Relaxed crystal structures

Ti2Rh5Sn (Pbam), relaxed in r2SCAN+rVV10:
{"group": "Pbam", "cell": {"a": 5.445, "b": 10.778, "c": 3.984}, "sites": [["Ti", "4g", 0.1844, 0.1423, 0], ["Rh", "2b", 0, 0, 0.5], ["Rh", "4g", 0.2178, 0.3797, 0], ["Rh", "4h", 0.0506, 0.7489, 0.5], ["Sn", "2d", 0, 0.5, 0.5]]}

Ni2PtSn4 (R-3m), relaxed in r2SCAN+rVV10:
{"group": "R-3m", "cell": {"a": 4.139, "c": 26.71}, "sites": [["Ni", "6c", 0, 0, 0.0984], ["Pt", "3a", 0, 0, 0], ["Sn", "6c", 0, 0, 0.2], ["Sn", "6c", 0, 0, 0.3837]]}

Ni2PtSn4 (C2/m), relaxed in r2SCAN+rVV10:
{"group": "C2/m", "cell": {"a": 12.393, "b": 4.125, "c": 5.255, "beta": 104.98}, "sites": [["Pt", "2a", 0, 0, 0], ["Ni", "4i", 0.2191, 0, 0.3384], ["Sn", "4i", 0.4233, 0, 0.6673], ["Sn", "4i", 0.1793, 0, 0.8145]]}

Sr3RhSn3 (C2/m), relaxed in r2SCAN+rVV10:
{"group": "C2/m", "cell": {"a": 11.812, "b": 4.789, "c": 15.711, "beta": 109.65}, "sites": [["Sr", "4i", 0.0188, 0, 0.3862], ["Sr", "4i", 0.0995, 0, 0.9187], ["Sr", "4i", 0.2434, 0, 0.235], ["Rh", "4i", 0.2583, 0, 0.6049], ["Sn", "4i", 0.3309, 0, 0.4585], ["Sn", "4i", 0.3884, 0, 0.9221], ["Sn", "4i", 0.4561, 0, 0.7566]]}

K2Hg6Sn (P-3m1), relaxed in r2SCAN+rVV10:
{"group": "P-3m1", "cell": {"a": 6.781, "c": 6.296}, "sites": [["K", "2d", "1/3", "2/3", 0.157], ["Hg", "6i", 0.183, 0.817, 0.6635], ["Sn", "1a", 0, 0, 0]]}

K2Hg7 (P-3m1), relaxed in r2SCAN+rVV10:
{"group": "P-3m1", "cell": {"a": 6.804, "c": 6.284}, "sites": [["K", "2d", "1/3", "2/3", 0.1583], ["Hg", "6i", 0.1817, 0.8183, 0.6686], ["Hg", "1a", 0, 0, 0]]}

K2Hg6Sn (P-3m1), relaxed in r2SCAN:
{"group": "P-3m1", "cell": {"a": 6.877, "c": 6.375}, "sites": [["K", "2d", "1/3", "2/3", 0.1578], ["Hg", "6i", 0.1827, 0.8173, 0.6631], ["Sn", "1a", 0, 0, 0]]}

Ca3InSn3 (C2/m), relaxed in r2SCAN+rVV10:
{"group": "C2/m", "cell": {"a": 11.753, "b": 4.787, "c": 15.068, "beta": 107.2}, "sites": [["Ca", "4i", 0.0109, 0, 0.3753], ["Ca", "4i", 0.1063, 0, 0.9246], ["Ca", "4i", 0.2218, 0, 0.2234], ["In", "4i", 0.2867, 0, 0.6148], ["Sn", "4i", 0.3645, 0, 0.4471], ["Sn", "4i", 0.3878, 0, 0.9249], ["Sn", "4i", 0.4991, 0, 0.2239]]}

Ca3InSn3 (Imm2), relaxed in r2SCAN+rVV10:
{"group": "Imm2", "cell": {"a": 4.707, "b": 4.425, "c": 20.129}, "sites": [["Ca", "2b", 0, 0.5, 0], ["Ca", "2a", 0, 0, 0.1828], ["Ca", "2a", 0, 0, 0.8151], ["In", "2b", 0, 0.5, 0.4285], ["Sn", "2b", 0, 0.5, 0.5667], ["Sn", "2a", 0, 0, 0.3433], ["Sn", "2a", 0, 0, 0.657]]}

Ca3InSn3 (P-1), relaxed in r2SCAN+rVV10:
{"group": "P-1", "cell": {"a": 6.417, "b": 4.795, "c": 15.072, "alpha": 89.07, "beta": 105.43, "gamma": 66.29}, "sites": [["Ca", "2i", 0.0158, 0.9651, 0.3732], ["Ca", "2i", 0.2126, 0.8957, 0.9247], ["Ca", "2i", 0.4425, 0.758, 0.2235], ["In", "2i", 0.5731, 0.7426, 0.6139], ["Sn", "2i", 0.7288, 0.5985, 0.447], ["Sn", "2i", 0.775, 0.6218, 0.925], ["Sn", "2i", 0.9984, 0.4851, 0.2238]]}
